Relaxed structures: amorphous Ge7S50Se43

A learned potential made each cell by melting and quenching, and DFT then relaxed it at 0 K.

A cell of the glass, with its volume free (Ge7S50Se43), relaxed in r2SCAN+rVV10:
100
Lattice="14.3521 0 0 0 14.3521 0 0 0 14.3521" pbc="T T T"
S 10.12 7.544 0.131
Se 7.765 10.916 0.112
Se 7.745 5.044 0.331
S 1.594 4.278 0.649
S 2.081 13.636 0.8
S 9.78 5.664 0.861
Se 13.604 8.739 1.183
S 9.976 1.391 1.337
Ge 0.685 2.338 1.304
Se 4.651 10.576 1.679
S 7.194 13.851 1.748
S 11.403 0.035 1.808
Se 10.205 9.049 1.754
S 8.143 9.832 1.972
S 3.199 9.01 2.067
Se 4.462 5.575 2.188
Se 2.378 0.95 2.285
S 14.224 6.929 2.288
S 14.224 10.568 2.29
Se 6.67 4.854 2.448
Se 8.155 1.319 2.606
S 13.297 2.852 2.623
S 4.444 12.283 3.187
Se 12.727 0.88 3.409
Se 12.444 6.29 3.425
Se 3.916 7.455 3.496
S 12.684 11.212 3.479
Se 6.585 12.582 3.486
Se 5.19 1.969 3.95
Se 7.22 7.608 4.502
S 1.493 9.041 4.909
Se 1.763 11.24 4.863
Se 9.477 7.216 5.034
Se 12.28 9.702 5.057
Se 9.101 12.423 5.243
S 4.427 0.587 5.493
Se 6.441 3.266 5.486
S 13.032 6.615 5.552
Se 10.432 3.965 5.723
S 6.933 9.457 5.659
S 11.062 13.171 5.856
Se 10.731 1.007 6.018
S 3.36 5.365 6.077
S 14.26 3.113 6.172
S 3.433 11.272 6.284
S 7.747 14.002 6.279
S 3.17 1.831 6.52
Ge 12.606 4.619 6.524
S 9.36 5.67 6.619
Ge 4.552 3.618 6.903
S 13.189 10.123 7.044
Ge 0.908 9.151 7.057
Se 5.898 8.891 7.532
Se 13.397 14.29 7.648
Se 9.049 0.603 7.693
Se 3.33 6.857 7.691
S 9.843 10.325 7.786
S 2.49 10.554 7.983
Se 14.201 2.127 8.147
Se 1.049 7.122 8.295
S 0.655 12.949 8.35
S 7.127 7.398 8.633
Se 12.663 5.352 8.788
S 8.638 11.521 8.838
Se 5.672 3.946 8.974
Se 10.314 8.524 9.103
Se 9.081 4.28 9.641
Se 13.881 11.544 9.651
S 2.182 4.2 10.025
S 8.35 8.272 10.018
Se 3.619 0.731 10.118
S 9.776 12.682 10.127
Ge 11.368 4.014 10.265
S 3.694 8.704 10.277
Se 11.959 1.717 10.351
Ge 4.055 3.055 10.462
Se 5.173 10.37 10.598
S 5.465 14.329 11.119
Se 0.792 3.069 11.319
Se 8.535 1.271 11.414
S 8.12 3.437 11.466
Se 4.203 7.042 11.622
S 0.431 11.494 11.687
S 9.46 11.796 11.946
S 11.668 5.33 12.104
Se 10.693 1.245 12.301
S 10.961 10.406 12.25
S 0.684 6.722 12.441
Se 4.286 3.59 12.78
S 4.899 10.612 12.759
S 13.478 12.522 12.867
S 5.159 0.1 13.129
Ge 0.398 4.603 13.125
Se 2.605 7.336 13.332
S 1.746 0.333 13.465
S 6.346 9.396 13.547
S 12.563 4.282 13.608
Se 5.886 2.112 13.688
S 12.175 11.162 13.71
S 14.243 1.159 13.912

A cell of the glass, with its volume free (Ge7S50Se43), relaxed in r2SCAN+rVV10:
100
Lattice="14.3597 0 0 0 14.3597 0 0 0 14.3597" pbc="T T T"
S 1.416 8.708 0.107
Se 7.426 10.625 0.209
Se 6.736 5.009 0.258
S 1.764 0.304 0.519
Se 12.815 11.362 0.516
Se 13.912 7.736 0.706
S 5.859 0.846 0.794
S 11.578 1.413 1.351
Se 10.29 6.483 1.356
S 1.152 2.096 1.525
S 8.885 8.113 1.859
Ge 10.375 9.78 1.876
S 2.459 11.031 2.408
Se 8.541 2.679 2.54
S 3.465 4.956 2.742
S 9.685 11.734 2.711
S 4.099 2.895 2.828
S 5.437 12.454 2.946
Se 6.309 0.021 2.966
Se 10.195 1.053 3.02
Se 2.944 9.013 3.244
S 12.055 9.403 3.331
Se 10.927 5.464 3.36
Se 0.985 1.642 3.571
Se 13.04 13.255 3.622
S 0.948 8.173 3.741
Se 3.263 12.612 3.658
Ge 11.501 11.471 4.021
Se 8.984 4.364 4.097
S 3.206 2.102 4.369
Se 3.27 5.591 4.783
S 6.869 10.407 5.237
Se 12.318 2.632 5.267
S 5.301 6.205 5.412
Se 0.155 12.917 5.444
S 9.085 7.923 5.543
Se 8.349 13.488 5.563
S 0.642 7.806 5.708
Se 6.681 2.655 6.192
S 10.925 11.312 6.19
S 7.327 8.731 6.295
Se 13.83 9.511 6.521
S 6.995 12.057 6.51
S 10.355 13.239 6.533
Se 13.87 3.571 6.617
S 3.824 10.704 6.561
Se 10.427 2.149 6.797
S 0.937 1.797 7.01
Ge 5.815 4.733 7.003
Se 10.684 8.154 6.963
Se 14.033 0.039 7.229
S 3.841 8.857 7.32
S 9.028 5.065 7.577
Se 2.181 11.875 7.642
Se 3.643 0.401 8.235
S 4.042 4.142 8.233
S 7.063 1.958 8.257
S 10.443 6.192 8.307
S 7.204 5.78 8.417
Se 0.729 10.227 8.364
Se 11.263 2.009 8.922
Ge 4.96 2.234 9.006
S 5.029 8.72 8.989
Se 8.972 10.572 9.087
S 4.974 13.348 9.256
Se 11.779 14.13 9.577
S 8.367 12.667 9.748
Se 12.858 8.279 9.883
Se 1.665 6.432 10.386
S 11.959 10.178 10.647
Se 3.685 9.255 10.675
S 9.962 9.82 10.887
S 3.807 12.818 10.931
Se 9.972 13.471 10.942
Se 11.705 4.778 10.954
S 5.087 2.299 11.266
S 8.255 3.309 11.299
S 5.61 6.004 11.458
S 4.663 11.095 11.517
S 8.911 6.681 11.644
Ge 14.331 7.572 11.646
Se 0.249 1.209 11.695
S 6.991 1.742 11.734
Se 2.156 4.545 11.705
S 11.668 2.92 12.234
S 10.773 6.256 12.337
Ge 7.462 5.118 12.368
Se 0.774 9.629 12.551
Se 2.219 1.228 12.964
S 13.478 2.677 13.042
Se 6.618 8.957 13.145
S 13.77 6.259 13.406
Se 7.214 12.623 13.395
Ge 4.905 6.167 13.576
Se 12.609 13.288 13.582
Se 2.714 5.263 13.843
S 5.321 13.62 14.118
S 10.903 0.162 14.214
S 4.72 8.331 14.151
S 11.204 10.009 14.17

A cell of the glass, with its volume free (Ge7S50Se43), relaxed in r2SCAN+rVV10:
100
Lattice="14.2699 0 0 0 14.2699 0 0 0 14.2699" pbc="T T T"
S 9.817 6.745 0.029
S 10.703 10.244 0.105
S 7.069 1.194 0.155
Ge 7.57 6.847 0.246
S 1.072 0.561 0.647
Se 11.233 12.228 0.844
Se 6.697 4.741 0.945
S 0.763 6.511 1.117
S 7.751 12.362 1.164
S 4.329 11.566 1.327
S 13.345 12.137 1.499
S 0.242 8.365 1.652
S 3.844 2.524 1.817
Se 2.882 6.224 1.753
Se 7.273 8.494 1.94
S 10.112 2.777 1.955
S 11.7 4.008 2.349
S 13.378 2.782 2.464
S 2.818 10.993 2.575
Ge 6.019 12.38 2.602
S 7.449 5.195 2.981
Se 3.673 0.772 3.167
S 5.808 0.237 3.292
Se 6.214 6.961 3.422
Se 2.622 4.849 3.654
Se 3.423 9.17 3.724
Se 12.065 9.773 3.712
Se 13.121 11.869 3.694
S 10.332 14.264 3.661
Se 9.188 2.01 3.796
Se 13.808 8.252 3.822
S 6.597 11.13 4.362
Se 14.178 2.902 4.482
S 9.713 13.044 5.115
Ge 4.566 10.652 5.186
S 1.961 6.075 5.345
Se 10.047 7.189 5.32
Se 3.063 12.516 5.297
S 10.278 4.915 5.434
Se 12.74 1.314 5.649
Se 6.44 4.27 6.01
S 5.585 2.273 6.081
Se 7.229 0.78 6.164
S 3.809 6.533 6.233
Se 7.931 7.658 6.183
Se 2.562 1.132 7.008
S 5.189 9.695 7.088
Se 10.774 13.498 7.077
S 3.804 13.669 7.133
S 12.668 12.273 7.167
Se 9.54 4.167 7.301
Se 13.525 6.076 7.364
S 1.436 9.206 7.372
Se 11.532 9.167 7.385
Ge 3.48 8.322 7.534
S 13.634 1.821 7.621
S 8.153 1.29 8.14
S 0.724 0.442 8.17
Se 6.294 5.008 8.314
Se 8.218 7.799 8.53
Se 11.856 7.221 8.594
S 12.444 10.891 8.596
S 11.304 3.92 8.823
S 0.931 6.022 8.801
S 1.766 10.635 8.819
Se 4.247 4.166 9.009
S 8.578 9.902 9.158
Se 5.67 11.817 9.318
S 8.201 13.923 9.33
S 4.784 2.111 9.572
S 3.94 7.877 9.689
Se 0.705 4.243 10.025
Se 11.712 0.412 10.089
Se 10.492 2.571 10.271
S 6.941 10.288 10.32
S 6.437 13.612 10.358
Ge 2.521 9.404 10.534
Se 9.269 5.823 11.066
Se 6.939 5.769 11.41
S 13.592 9.272 11.415
Se 13.264 5.106 11.522
Ge 5.168 2.205 11.785
S 1.004 8.253 11.773
S 3.304 11.084 11.813
Se 9.415 12.339 11.828
S 11.042 13.885 12.01
Se 10.648 10.392 12.132
Se 13.986 11.429 12.333
Se 7.497 1.947 12.404
Se 3.931 0.41 12.704
S 6.56 7.569 12.651
S 4.42 4.098 12.777
Se 14.2 0.623 13.023
S 9.984 5.125 13.041
S 2.413 3.69 13.06
S 13.588 4.134 13.427
Se 1.693 11.023 13.388
Se 12.518 2.194 13.478
S 6.623 13.447 14.102
Ge 2.792 1.804 14.243

A cell of the glass, with its volume free (Ge7S50Se43), relaxed in r2SCAN+rVV10:
100
Lattice="14.4107 0 0 0 14.4107 0 0 0 14.4107" pbc="T T T"
S 11.475 11.155 0.231
Ge 7.467 5.88 0.382
Se 6.399 0.225 0.739
S 9.7 5.907 0.671
Se 0.553 12.877 0.752
Se 8.337 13.331 0.778
S 2.117 6.625 1.136
Se 3.066 10.403 1.197
Se 3.168 4.694 1.272
Se 10.145 0.32 1.39
Se 1.496 3.056 1.403
Se 0.832 10.752 1.771
Se 11.993 3.348 2.257
S 6.338 6.284 2.285
Se 13.718 14.114 2.331
Se 8.156 2.971 2.38
Ge 9.937 4.524 2.395
Se 11.677 10.532 2.374
S 4.415 11.3 2.686
Se 1.974 7.386 3.19
S 4.869 2.745 3.297
Ge 6.518 4.346 3.423
Se 12.852 7.448 3.371
S 1.112 2.857 3.56
Se 9.853 11.403 3.585
S 0.211 6.285 3.97
Se 2.099 0.972 4.126
S 4.734 9.842 4.091
Se 7.291 0.361 4.191
S 0.341 14.009 4.23
S 11.612 2.591 4.323
S 9.819 5.459 4.46
S 5.539 1.655 4.868
S 12.343 8.76 5.049
S 6.75 12.83 5.037
Se 10.77 12.946 5.047
Se 11.678 4.544 5.358
Se 6.436 5.121 5.715
S 4.28 5.397 5.677
Ge 3.496 10.439 5.882
Se 3.595 12.816 5.989
Se 1.204 9.884 6.051
S 14.269 3.063 6.252
Se 11.26 7.506 6.562
Se 3.524 3.492 6.716
Se 1.645 7.619 6.652
S 7.655 12.902 6.937
Se 10.953 11.488 6.953
S 11.357 1.569 7.24
S 4.64 8.939 7.173
Se 1.366 4.257 7.314
Se 1.687 13.308 7.349
Se 13.446 1.595 7.831
S 12.963 11.622 7.8
S 2.457 0.816 8.09
S 10.287 3.138 8.129
S 3.124 8.045 8.223
S 12.53 7.757 8.347
S 6.306 13.008 8.416
S 5.776 0.65 8.61
S 8.723 2.226 9.056
S 12.855 13.044 9.327
S 3.957 0.517 9.496
Se 11.36 9.085 9.642
S 8.847 6.629 9.727
Se 2.94 11.358 9.701
Se 6.887 7.702 9.751
Se 0.942 10.173 9.914
Se 9.56 12.719 9.901
Se 13.644 4.531 10.086
S 1.042 5.864 10.21
S 2.611 4.607 10.392
S 4.684 10.185 10.438
S 11.612 12.244 10.704
S 11.788 1.53 10.912
S 10.185 7.62 10.87
Ge 9.549 1.52 11.031
S 8.676 13.924 11.508
Se 1.729 13.739 11.616
S 6.479 4.557 11.676
Ge 6.08 6.757 11.797
Se 12.37 5.251 11.884
S 0.267 10.576 12
Se 3.809 7.349 12.19
S 5.18 13.362 12.226
Se 14.283 8.365 12.384
S 2.662 4.264 12.466
Se 4.309 9.61 12.525
S 2.883 2.306 12.731
Se 0.895 1.177 12.769
S 9.345 2.759 12.905
S 5.898 0.698 13.044
S 3.333 12.955 12.988
Ge 11.478 2.131 13.062
S 7.345 7.632 13.438
Se 13.001 3.849 13.68
Se 6.236 4.084 13.813
S 11.19 9.337 13.753
S 12.992 8.391 14.142
S 11.64 0.187 14.195

A cell of the glass, with its volume free (Ge7S50Se43), relaxed in r2SCAN+rVV10:
100
Lattice="14.288 0 0 0 14.288 0 0 0 14.288" pbc="T T T"
Ge 2.304 1.426 0.133
Se 2.139 13.308 0.386
Se 3.256 9.961 0.5
S 12.86 5.666 0.61
S 6.929 2.905 0.89
Se 5.427 4.517 1.06
S 2.015 5.546 1.431
Se 11.819 3.957 1.516
S 9.812 4.801 1.806
S 0.135 8.552 1.944
S 10.523 13.444 1.923
Se 12.723 13.713 1.864
S 7.319 7.709 2.031
S 3.186 2.106 2.065
Ge 0.049 6.308 2.163
Ge 2.326 8.767 2.319
S 6.645 1.868 2.622
S 3.147 6.697 2.708
S 10.15 9.353 2.703
S 13.415 11.873 2.851
Se 4.336 12.637 2.946
S 6.7 9.132 3.172
Se 1.889 0.847 3.343
S 5.419 4.645 3.37
Se 14.226 2.138 3.524
Se 9.799 1.987 3.673
Se 8.636 10.453 3.741
S 9.782 14.062 3.717
S 10.921 7.765 3.774
S 7.008 3.531 3.856
S 2.57 11.744 3.928
S 2.875 9.759 4.273
Se 13.956 5.61 4.436
S 6.027 12.389 4.369
S 0.956 3.867 4.601
Se 12.643 8.66 4.881
Se 13.638 12.186 5.02
Se 11.598 2.678 5.109
S 11.576 11.831 5.803
S 4.862 1.045 5.959
Se 4.346 7.216 5.984
Ge 5.474 13.222 6.386
S 5.087 5.231 6.463
S 10.677 3.989 6.581
Se 10.931 13.756 6.675
S 12.206 8.482 7.037
Se 5.784 8.868 6.973
Se 8.279 11.262 7.203
Se 0.253 0.374 7.256
S 7.527 13.376 7.261
Se 3.391 3.917 7.372
S 3.858 11.993 7.384
S 1.176 7.418 7.549
Se 13.375 6.71 7.69
Se 4.665 2.108 7.967
Se 7.778 2.627 8.046
Se 10.094 2.711 8.31
Se 4.848 10.362 8.514
S 13.994 12.907 8.513
S 1.101 1.78 8.671
Se 13.861 3.467 8.81
Ge 11.75 13.127 8.819
S 8.772 10.993 9.318
Se 1.995 8.026 9.51
Se 10.987 10.952 9.489
S 7.567 4.283 9.643
S 1.548 10.183 9.733
Se 4.556 5.914 9.908
S 0.875 4.722 10.041
Se 11.444 7.267 10.347
S 11.209 0.398 10.357
S 5.78 4.137 10.545
Se 5.61 13.443 10.46
Se 13.839 10.4 10.596
S 7.619 14.162 11.017
S 5.123 7.279 11.543
Se 13.447 7.296 11.461
S 14.043 14.186 11.89
Se 14.163 5.105 11.991
Se 9.886 8.259 11.979
S 12.043 13.788 12.007
Se 8.647 2.605 12.121
S 14.245 1.895 12.2
Se 3.625 2.001 12.543
Ge 4.498 14.082 12.459
Se 10.109 4.346 12.635
S 2.752 12.705 12.627
S 14.019 10.625 12.909
S 3.801 6.838 13.056
Se 2.357 8.482 13.166
Ge 7.85 13.645 13.202
S 12.098 10.717 13.453
Se 11.228 8.648 13.775
S 8.635 11.658 13.815
Se 9.37 1.042 13.85
Se 7.094 8.431 14.029
S 0.221 2.276 14.215
S 9.336 5.623 14.247
Se 6.598 10.615 14.202
S 5.85 13.783 14.21

A cell of the glass, with its volume free (Ge7S50Se43), relaxed in r2SCAN+rVV10:
100
Lattice="14.2866 0 0 0 14.2866 0 0 0 14.2866" pbc="T T T"
S 7.917 5.346 0.132
S 1.034 1.209 0.419
Se 4.773 4.276 0.39
S 12.137 5.427 0.48
S 0.451 9.246 0.592
S 2.442 12.126 0.567
Se 1.273 4.634 0.722
Ge 0.535 13.293 0.689
S 7.922 12.96 0.846
S 10.26 0.809 1.059
S 3.868 8.717 1.113
S 12.133 1.655 1.168
S 6.265 5.812 1.17
Se 11.03 9.91 1.805
Se 4.891 10.551 1.884
Ge 11.774 3.76 1.954
Se 4.215 1.396 2.099
Se 9.922 7.887 2.115
Se 2.001 8.333 2.105
Se 13.608 12.993 2.745
S 9.813 3.745 3.005
S 6.512 9.548 3.016
Se 7.423 13.005 3.001
Ge 9.61 1.493 3.096
S 13.559 3.893 3.312
S 0.165 11.055 3.403
Se 7.32 1.024 3.49
Se 3.31 14.142 3.496
Ge 12.632 9.737 3.586
S 13.374 7.604 3.746
S 2.288 3.217 4.38
Se 1.532 1.209 4.537
Se 9.446 7.904 4.524
S 10.588 0.64 4.926
S 12.608 1.104 4.955
S 6.141 9.881 4.991
S 9.451 10.02 4.962
S 12.856 3.131 5.088
Se 2.573 9.848 5.216
Se 11.549 10.528 5.535
Se 12.666 6.84 5.73
Se 4.496 8.573 5.685
Se 6.577 5.459 5.795
Se 5.512 3.369 6.082
Se 3.225 3.88 6.281
S 0.041 5.739 6.662
S 2.455 11.48 6.716
Se 5.328 12.9 6.751
Se 10.106 3.794 6.933
S 7.46 13.509 6.855
S 4.284 0.529 7.222
Se 8.302 2.609 7.784
S 8.973 7.228 7.885
S 11.871 3.178 8.094
Ge 7.167 5.886 8.056
S 2.643 7.288 8.146
S 13.717 10.922 8.096
Se 10.291 11.773 8.327
S 10.753 13.966 8.324
S 0.737 6.727 8.369
Se 6.748 10.131 8.392
S 0.608 1.789 8.622
Se 1.647 10.842 8.635
Ge 7.962 12.157 8.578
S 14.167 14.2 8.711
Se 3.907 5.554 8.942
S 12.791 9.348 8.886
S 4.863 1.168 9.059
S 7.483 4.029 9.274
Se 8.441 8.78 9.382
Se 5.664 7.017 9.529
S 12.155 4.499 9.641
Se 12.257 14.185 9.891
Se 3.34 0.458 10.52
Se 1.752 2.165 10.514
Se 7.514 13.036 10.75
Se 12.081 10.044 10.918
S 12.087 3.399 11.365
S 3.916 11.151 11.419
Se 9.183 1.427 11.609
S 10.846 7.036 11.705
Se 8.39 11.057 11.747
S 0.735 12.58 11.687
Se 6.956 1.966 11.949
S 5.056 9.557 12.046
S 2.726 5.718 12.079
S 12.457 8.193 12.069
Se 10.181 3.469 12.419
Se 4.767 4.556 12.419
Se 7.728 6.646 12.584
Ge 2.138 11.241 12.821
S 9.394 8.009 12.899
S 1.274 9.159 13.063
Se 13.413 12.52 13.211
Se 6.673 10.426 13.255
S 13.701 4.434 13.86
S 2.235 6.329 13.885
S 6.494 1.366 14.049
S 6.28 13.612 14.089
Se 3.146 1.206 14.217
